Relaxed point defects in Th6Pd16Al7 (Fm-3m)

Each is one defect in a periodic cell, named by the atoms that it adds and removes. Nearby atoms may have rearranged, and its site needn't be the most stable one. Unless it was free, the lattice is the bulk crystal's, which may come from another functional.

One interstitial H atom (Al14HPd32Th12), relaxed in r2SCAN with the lattice free:
59
Lattice="-6.4317 0 6.4317 6.4317 0 6.4317 0 12.8809 0" pbc="T T T"
Th -0.005 0.001 2.77
Al -0.005 3.224 3.204
Al -0.005 9.659 3.204
Th -0.005 6.441 3.681
Pd -2.137 4.304 4.292
Pd 2.128 4.304 4.292
Pd -2.137 8.579 4.292
Pd 2.128 8.579 4.292
Pd -1.542 1.54 4.887
Pd 1.533 1.54 4.887
Pd -1.542 11.343 4.887
Pd 1.533 11.343 4.887
Th -3.659 0.001 6.425
Al -0.005 0.001 6.425
Th 3.65 0.001 6.425
Al -3.226 3.224 6.425
Al 3.217 3.224 6.425
Th -0.005 3.686 6.425
Th -2.748 6.441 6.425
Th 2.739 6.441 6.425
Th -0.005 9.197 6.425
Al -3.226 9.659 6.425
Al 3.217 9.659 6.425
Pd -1.542 1.54 7.962
Pd 1.533 1.54 7.962
Pd -4.898 4.907 7.963
Pd 4.889 4.907 7.963
Pd -4.898 7.976 7.963
Pd 4.889 7.976 7.963
Pd -1.542 11.343 7.962
Pd 1.533 11.343 7.962
Pd -4.311 2.128 8.55
Pd 4.301 2.128 8.55
Pd -2.137 4.304 8.557
Pd 2.128 4.304 8.557
Pd -2.137 8.579 8.557
Pd 2.128 8.579 8.557
Pd -4.311 10.755 8.55
Pd 4.301 10.755 8.55
Th -0.005 6.441 9.168
Al -3.22 0.001 9.641
Al 3.211 0.001 9.641
Al -0.005 3.224 9.646
Al -3.22 6.441 9.641
Al 3.211 6.441 9.641
Al -0.005 9.659 9.646
Th -0.005 0.001 10.079
Pd -2.13 2.128 10.731
Pd 2.121 2.128 10.731
Pd -2.13 10.755 10.731
Pd 2.121 10.755 10.731
Pd -1.542 4.907 11.319
Pd 1.533 4.907 11.319
Pd -1.542 7.976 11.319
Pd 1.533 7.976 11.319
H -0.005 0.001 12.856
Th -0.005 2.79 12.856
Al -0.005 6.441 12.856
Th -0.005 10.093 12.856
